Relaxed structures from a DFT study of interstitial O near the interface of HfO2/SiO2 on Si(001)

They can include metastable forms and reference structures, such as a clean host or a free molecule. Learned potentials proposed many of the starting structures, and made any amorphous part.

A periodic cell (H8Hf66O261Si244), relaxed in HSE06:
579
Lattice="10.8885 10.8885 0 -10.8885 10.8885 0 1.0762 -0.3654 37.9438" pbc="T T T"
O -2.581 8.13 0.203
O -8.047 13.63 0.152
O 2.843 13.63 0.152
O -2.582 19.016 0.204
Si -1.434 9.278 0.255
Si -6.866 14.749 0.283
Si 4.022 14.75 0.284
Si -1.435 20.165 0.257
Si 1.586 1.741 0.418
Si 1.996 7.065 0.369
Si -6.8 9.404 0.414
Si 4.092 9.403 0.42
Si 1.586 12.628 0.418
Si 1.994 17.952 0.368
Si -3.695 6.986 0.489
Si -3.696 17.873 0.491
Si -1.722 3.586 0.613
Si -3.391 12.698 0.572
Si 7.497 12.696 0.576
Si -1.722 14.476 0.61
Si 0.233 8.16 1.537
Si 0.232 19.047 1.539
Si -8.072 10.956 1.614
Si 2.817 10.956 1.617
Si 3.017 5.474 1.71
Si -5.268 8.209 1.731
Si 5.622 8.206 1.737
Si -2.416 10.919 1.704
Si 8.473 10.916 1.708
Si -5.227 13.682 1.653
Si 5.661 13.682 1.655
Si 3.016 16.363 1.71
Si 0.09 2.777 1.848
Si -2.59 5.4 1.793
Si 0.089 13.665 1.847
Si -2.59 16.288 1.794
Si -1.115 6.811 2.984
Si -9.376 9.549 2.987
Si 1.512 9.549 2.988
Si -3.871 9.591 3.027
Si 7.019 9.586 3.035
Si -6.632 12.283 2.967
Si 4.256 12.283 2.971
Si -1.116 17.698 2.986
Si -3.979 4.126 3.148
Si 1.547 4.175 3.056
Si -6.561 6.82 3.112
Si 4.328 6.816 3.116
Si -3.98 15.012 3.148
Si 1.544 15.064 3.055
Si -1.118 1.308 3.183
Si -1.121 12.197 3.18
Si -2.501 8.188 4.346
Si -2.555 2.726 4.421
Si 2.914 2.757 4.362
Si 0.199 5.506 4.425
Si -7.993 8.208 4.37
Si 2.895 8.206 4.371
Si -5.275 10.932 4.366
Si 5.615 10.931 4.37
Si -2.557 13.612 4.422
Si 2.91 13.646 4.362
Si 0.197 16.393 4.427
Si -2.499 19.068 4.357
Si -5.262 5.488 4.52
Si 5.627 5.483 4.524
Si -10.646 10.852 4.483
Si 0.238 10.852 4.48
Si -6.622 9.565 5.741
Si 4.266 9.561 5.742
Si 1.591 1.391 5.769
Si -1.172 4.112 5.753
Si 4.234 4.098 5.787
Si -3.851 6.867 5.777
Si 1.551 6.862 5.764
Si 7.04 6.853 5.788
Si -1.175 9.515 5.775
Si 9.719 9.515 5.778
Si -3.928 12.269 5.76
Si 1.583 12.281 5.767
Si 6.963 12.272 5.761
Si -1.176 14.998 5.754
Si 4.23 14.993 5.781
Si 1.549 17.754 5.761
Si 0.199 2.749 7.109
Si -2.512 5.486 7.128
Si 2.893 5.489 7.118
Si -5.25 8.216 7.115
Si 0.184 8.176 7.141
Si 5.641 8.209 7.117
Si -7.953 10.928 7.141
Si -2.551 10.903 7.091
Si 2.927 10.926 7.133
Si 8.344 10.906 7.091
Si -5.271 13.633 7.122
Si 0.189 13.636 7.112
Si 5.616 13.643 7.112
Si -2.516 16.354 7.146
Si 2.888 16.382 7.115
Si 0.188 19.066 7.146
Si -1.19 1.386 8.445
Si -3.915 4.133 8.446
Si -1.203 12.27 8.448
Si 1.543 4.133 8.472
Si -6.621 6.839 8.466
Si -1.162 6.828 8.517
Si 4.276 6.827 8.47
Si -9.338 9.553 8.475
Si -3.885 9.567 8.482
Si 1.543 9.55 8.468
Si 7.005 9.569 8.475
Si -6.594 12.286 8.509
Si 4.284 12.294 8.488
Si -3.91 14.986 8.476
Si 1.534 15.028 8.466
Si -1.165 17.715 8.514
Si -2.555 2.774 9.783
Si 2.934 2.804 9.822
Si -5.266 5.479 9.828
Si 5.629 5.461 9.84
Si -7.964 8.204 9.84
Si 2.922 8.202 9.823
Si 0.135 10.886 9.794
Si 5.664 10.943 9.826
Si 11.037 10.891 9.802
Si -2.566 13.612 9.836
Si 2.925 13.697 9.808
Si 0.196 5.464 9.867
Si -2.546 8.196 9.854
Si 8.344 8.198 9.85
Si -5.217 10.929 9.856
Si 0.185 16.352 9.867
Si 1.522 12.29 11.029
Si 1.54 1.397 11.051
Si -1.219 4.106 11.17
Si -3.922 6.835 11.195
Si 1.571 6.842 11.2
Si 6.973 6.83 11.191
Si -6.556 9.548 11.182
Si -1.209 9.558 11.237
Si 4.319 9.563 11.15
Si 9.673 9.57 11.232
Si 6.987 12.344 11.18
Si -1.228 14.991 11.174
Si 4.281 15.036 11.232
Si 1.547 17.743 11.201
Si 4.295 4.128 11.256
Si -3.887 12.266 11.273
Si 0.154 2.67 12.412
Si -7.948 10.986 12.382
Si 2.917 10.991 12.35
Si 0.148 13.558 12.409
Si -2.573 5.478 12.546
Si 0.189 8.191 12.548
Si 2.952 5.542 12.597
Si -5.225 8.192 12.616
Si 5.643 8.2 12.571
Si 8.29 10.978 12.559
Si -5.239 13.637 12.646
Si 5.645 13.666 12.605
Si -2.571 16.363 12.557
Si 2.933 16.436 12.582
Si 0.18 19.092 12.57
Si -2.58 10.865 12.677
Si 1.513 4.059 13.685
Si -9.24 9.616 13.731
Si 1.632 9.623 13.71
Si 1.507 14.95 13.677
Si 4.203 12.272 13.84
Si -1.181 6.831 13.901
Si 6.843 9.725 13.938
Si -6.641 12.214 13.908
Si -1.123 12.224 13.906
Si 9.764 12.218 13.897
Si -1.159 17.686 13.915
Si -6.651 6.929 14.031
Si 4.252 6.953 14.034
Si -3.894 15.025 14.009
Si 6.993 15.022 13.995
Si -3.9 9.492 14.132
Si 0.022 5.195 15.037
Si 2.587 13.437 15.031
Si 0.038 16.061 15.046
Si 2.586 2.524 15.05
O 7.9 9.194 15.09
Si 4.988 10.505 15.146
Si 0.542 11.09 15.145
Si 0.533 0.178 15.16
Si -2.179 2.975 15.155
Si -7.615 8.786 15.192
Si 3.249 8.812 15.178
Si -5.807 10.418 15.204
Si -2.181 13.866 15.171
Si -5.049 5.768 15.297
Si 5.867 5.8 15.3
Si -2.665 7.853 15.447
O 1.516 1.411 15.588
O -1.074 4.101 15.632
O 1.541 12.305 15.571
Si -2.507 18.625 15.589
O -3.849 6.777 15.741
O 7.07 6.803 15.743
O -1.07 14.983 15.652
H 0.801 5.819 16.128
H 0.818 16.683 16.137
O 3.036 3.336 16.383
O 3.068 14.195 16.384
H 5.378 10.915 16.524
O -2.72 13.091 16.504
O 8.177 13.087 16.489
O 0.313 10.274 16.552
H -5.532 10.844 16.606
O 0.325 21.119 16.563
O 5.151 5.419 16.711
O 2.486 8.684 16.655
O 5.135 16.27 16.713
O 2.512 19.548 16.668
O -1.994 8.092 16.936
O -1.875 18.818 17.065
Si 1.279 9.373 17.515
Si 1.322 20.259 17.534
Si 2.597 3.41 17.936
Si 2.632 14.216 17.94
O 6.5 14.421 17.907
O -4.384 14.458 17.911
O -0.861 5.921 17.984
Si -3.01 13.607 18.009
Si 7.886 13.594 17.995
O 1.081 4.014 18.069
Si 5.337 4.665 18.117
O 1.111 14.787 18.097
Si 5.337 15.516 18.117
O -0.693 16.753 18.087
Si -1.106 7.51 18.174
O 0.331 8.247 18.179
Si -0.967 18.325 18.297
O 0.428 19.138 18.282
O -1.642 3.471 18.473
O 2.723 12.73 18.543
O -1.633 14.338 18.495
O 3.842 4.231 18.601
Si -0.381 4.507 18.635
O -8.203 12.824 18.562
O 3.859 15.051 18.619
O 1.947 10.241 18.704
O -8.873 10.295 18.664
Si -0.32 15.302 18.695
O -3.425 12.393 18.966
O 7.503 12.373 18.956
O -4.939 5.559 19.291
O 5.951 5.583 19.302
Si 2.084 11.632 19.523
Si -8.795 11.674 19.508
O -1.863 7.759 19.616
O -1.774 18.576 19.701
O 0.586 1.276 19.882
O 0.595 12.177 19.904
O -4.203 10.078 19.976
O 6.708 10.061 19.982
O -0.174 4.742 20.208
Si -3.336 11.435 20.25
Si 7.566 11.427 20.25
O -0.12 15.511 20.271
O -1.738 11.155 20.43
O 9.159 11.144 20.457
Si -4.504 5.187 20.808
Si -4.497 16.08 20.813
O -7.929 11.501 20.853
O 2.949 11.467 20.87
Si -0.466 1.037 21.056
O -3.064 4.532 21.092
Si -0.478 11.92 21.06
O -3.052 15.435 21.092
Si -1.683 7.989 21.215
Hf -4.883 8.801 21.297
Hf 6.018 8.792 21.304
Si -1.659 18.858 21.288
O -5.6 15.051 21.442
O 5.276 15.059 21.445
O -4.507 6.662 21.501
O 6.383 6.656 21.524
O -0.52 8.944 21.61
O -3.789 12.091 21.645
O 7.093 12.093 21.634
O 3.266 5.77 21.674
O 3.243 16.657 21.68
O -0.538 19.858 21.683
Hf -1.169 4.47 21.823
O -0.836 2.419 21.897
O -6.727 8.234 21.875
O 4.17 8.236 21.892
O -0.857 13.285 21.923
Hf -1.173 15.332 21.859
O -3.027 8.559 22.035
O -1.567 6.576 22.06
O 1.573 7.712 22.149
O 7.863 8.535 22.064
O -1.535 17.451 22.136
O 2.857 3.162 22.171
Si 3.897 4.378 22.2
O 2.855 14.042 22.182
Si 3.885 15.268 22.203
O 1.565 18.614 22.161
O 0.207 0.299 22.334
O 0.174 11.164 22.337
Si 3.032 7.198 22.378
Si 3.024 18.091 22.376
O -5.458 10.26 22.58
O 5.44 10.255 22.58
Hf -7.744 11.943 22.768
Hf 3.141 11.932 22.782
Hf 0.71 9.237 23.128
O 0.395 4.813 23.151
O 0.391 15.689 23.17
Hf 0.724 20.146 23.159
Hf -3.304 6.64 23.322
O -8.265 9.977 23.283
O 2.607 9.963 23.287
Hf -3.31 17.517 23.351
Hf -4.3 11.74 23.531
Hf 6.592 11.742 23.523
O -5.991 12.828 23.574
O 4.902 12.827 23.571
O 1.604 1.836 23.736
O 1.591 12.713 23.73
O -4.412 5.018 23.831
O -4.418 15.892 23.841
Hf -0.437 1.56 23.948
O 3.847 4.606 23.855
O -2.028 4.873 23.944
O 3.844 15.497 23.858
O -5 7.615 24.045
Hf -0.444 12.431 23.961
O -2.476 12.873 24.021
O 8.419 12.882 24.003
O -2.032 15.747 23.977
O 3.359 18.112 24.048
O 3.356 7.216 24.05
O 5.886 7.608 24.065
Hf -6.431 9.205 24.134
Hf 4.455 9.199 24.129
Hf 1.851 3.845 24.183
Hf 1.849 14.722 24.191
Hf -0.46 6.04 24.732
O 0.58 7.833 24.66
O -0.243 10.61 24.738
O 10.653 10.629 24.737
Hf -0.459 16.932 24.735
O 0.584 18.728 24.676
O -2.156 7.445 24.782
O -2.158 18.334 24.799
O -4.659 10.16 24.899
O 6.226 10.164 24.898
Hf 5.044 5.919 25.005
Hf -3.388 14.496 25.034
Hf 7.507 14.504 25.017
Hf 5.048 16.816 24.993
O -7.166 11.227 25.084
O 3.718 11.23 25.067
O 0.12 3.075 25.262
O 0.124 13.95 25.271
O 1.378 5.493 25.462
O -4.315 12.57 25.536
O 6.585 12.574 25.526
O 1.38 16.38 25.464
Hf -6.353 13.082 25.712
Hf 4.546 13.084 25.706
O 2.717 3.021 25.901
O 2.722 13.898 25.903
O -5.304 14.9 25.95
O 5.592 14.904 25.934
Hf 2.16 7.325 26.015
O -7.174 8.782 26.032
O 3.713 8.783 26.027
Hf 2.165 18.211 26.02
O -4.189 6.28 26.333
O 6.703 6.272 26.34
O 3.755 6.034 26.517
O -2.277 9.772 26.524
O 8.619 9.775 26.525
O 3.762 16.92 26.513
O -1.1 6.005 26.607
O -1.093 16.892 26.615
Hf -2.583 7.587 26.782
Hf 8.307 7.586 26.795
Hf -0.357 10.431 26.794
Hf 10.536 10.44 26.795
Hf -4.056 10.652 26.761
Hf 6.837 10.653 26.756
O 1.465 0.783 26.865
O -2.898 3.764 26.913
O 1.287 9.127 26.875
Hf -7.862 10.477 26.921
Hf 3.025 10.479 26.91
O 1.459 11.665 26.861
O -2.901 14.647 26.927
O 1.288 20.019 26.88
O -0.953 1.466 27.049
O -0.958 12.346 27.051
Hf 0.942 2.72 27.165
Hf 0.94 13.602 27.17
O 4.697 11.797 27.348
O -6.196 11.803 27.361
O -4.383 8.835 27.567
O 6.511 8.835 27.567
Hf -4.374 4.927 27.899
Hf -4.374 15.814 27.912
O -0.907 7.942 28.018
O -0.909 18.827 28.03
O 1.944 6.908 28.071
O 1.951 17.798 28.073
O -0.499 3.923 28.205
O -3.625 12.033 28.192
O 7.264 12.038 28.185
O -0.499 14.805 28.21
O 2.243 3.794 28.327
O 2.243 14.68 28.326
Hf -2.012 13.389 28.389
Hf 8.876 13.396 28.384
Hf 3.383 5.476 28.502
O -2.859 6.183 28.547
O -5.979 14.585 28.489
O 4.911 14.58 28.472
Hf 3.385 16.361 28.498
O -2.857 17.068 28.556
Hf -0.927 5.867 28.748
Hf -0.925 16.749 28.753
O -5.666 6.406 28.852
O 5.22 6.411 28.853
O -8.111 9.723 28.883
O 2.779 9.725 28.873
O -0.263 10.333 28.873
O 10.626 10.336 28.871
Hf 0.838 8.518 28.977
Hf 0.837 19.405 28.98
Hf -5.293 12.777 29.21
Hf 5.596 12.777 29.204
O 0.922 1.876 29.364
Hf -5.119 8.345 29.396
Hf 5.768 8.349 29.395
O 0.924 12.76 29.362
O -3.588 14.357 29.419
O 7.3 14.363 29.412
O -5.482 10.497 29.658
O 5.404 10.499 29.655
O -7.159 12.406 29.908
O 3.73 12.407 29.9
O 0.178 6.946 30.113
O 0.185 17.828 30.115
Hf 2.355 2.98 30.209
Hf 2.355 13.867 30.209
O -1.617 12.764 30.277
O 9.268 12.767 30.271
O 2.891 5.117 30.382
O -3.509 8.227 30.379
O 7.378 8.231 30.379
O 2.897 16 30.381
Hf -7.277 10.378 30.532
Hf 3.606 10.379 30.526
Hf 0.005 11.378 30.587
Hf 10.893 11.381 30.586
O -1.343 4.654 30.761
O -1.344 15.541 30.763
O -6.47 8.495 30.904
O 4.415 8.497 30.901
O 0.913 9.366 30.884
O 0.902 20.253 30.886
O 5.855 13.389 31.246
O -5.032 13.385 31.252
Hf -2.959 14.135 31.407
Hf 7.929 14.137 31.401
O 1.941 0.853 31.609
O 1.945 11.745 31.607
O 1.065 3.693 31.672
O 1.065 14.582 31.67
Si -3.17 8.414 31.944
Si 7.717 8.416 31.945
Si -0.302 4.503 31.975
Si -0.303 15.39 31.977
O 3.512 3.396 32.064
O -3.815 4.928 32.091
Hf 0.277 7.871 32.14
O 3.511 14.283 32.065
O -3.816 15.816 32.093
Hf 0.275 18.757 32.141
O -1.712 7.851 32.195
O -1.714 18.738 32.195
O 2.403 7.222 32.261
O -3.417 9.957 32.331
O 7.471 9.958 32.333
O -1.005 10.987 32.282
O 9.881 10.994 32.281
O 2.404 18.109 32.261
Hf 2.52 5.196 32.464
Si -6.061 13.49 32.516
Si 4.83 13.491 32.514
Hf 2.52 16.084 32.462
O 0.358 5.821 32.617
O -3.066 12.6 32.638
O 7.818 12.603 32.635
O 0.358 16.707 32.62
O -7.678 9.847 32.704
O 3.211 9.849 32.702
O -4.375 7.595 32.76
O 6.512 7.596 32.759
Si -2.472 11.141 32.933
Si 8.415 11.145 32.933
O -6.644 12.013 32.884
O 4.249 12.014 32.882
O 4.734 5.962 32.952
Hf -6.827 7.962 32.963
Hf 4.061 7.964 32.963
Si -8.152 11.367 32.998
Si 2.74 11.37 32.997
O 4.736 16.85 32.952
O -1.11 3.601 33.089
Si -4.505 5.947 33.099
Si 6.382 5.947 33.1
O -1.11 14.487 33.09
O 0.295 8.721 33.931
O -5.463 14.199 33.855
O 5.427 14.2 33.854
O 0.293 19.608 33.932
O 1.915 0.786 34.316
O 1.917 11.677 34.313
O 2.441 5.223 34.424
O 2.443 16.11 34.422
O -3.699 5.846 34.512
O -3.701 16.736 34.514
O -2.623 10.964 34.556
O 8.265 10.968 34.556
Si -0.902 3.444 34.747
Si -0.902 14.331 34.748
O 3.42 7.636 34.819
O 3.42 18.523 34.819
O 0.62 2.887 35.094
O 0.62 13.776 35.096
O -1.628 7.464 35.249
O 3.482 2.527 35.339
O -1.259 4.914 35.301
O -2.095 13.399 35.267
O 3.482 13.418 35.339
O 8.794 13.402 35.267
O -1.262 15.801 35.302
O -1.629 18.352 35.251
Si 2.446 6.476 35.44
Si -0.137 8.145 35.364
Si -5.783 13.679 35.381
Si 5.106 13.681 35.38
Si 2.445 17.362 35.439
Si -0.138 19.032 35.364
Si 1.951 1.952 35.452
Si -2.406 6.065 35.481
O -4.69 12.462 35.519
O 6.199 12.465 35.521
Si 1.952 12.841 35.452
Si -2.408 16.953 35.482
Si -3.078 12.138 35.565
Si 7.811 12.141 35.566
O 0.94 7 35.73
O 0.939 17.886 35.728
O -0.094 9.225 36.605
O -5.462 14.684 36.624
O 5.426 14.685 36.625
O -0.093 20.111 36.607
O 1.862 1.258 36.911
O 2.866 5.913 36.906
O 1.864 12.146 36.91
O 2.864 16.799 36.906
O -3.035 6.009 36.976
O -3.036 16.898 36.977
H -5.084 9.615 37.146
O -2.749 11.689 37.069
O 8.141 11.69 37.071
H -0.169 3.642 37.225
H 5.812 9.613 37.153
H -0.167 14.534 37.224
O -6.812 7.91 37.891
O 4.081 7.911 37.893
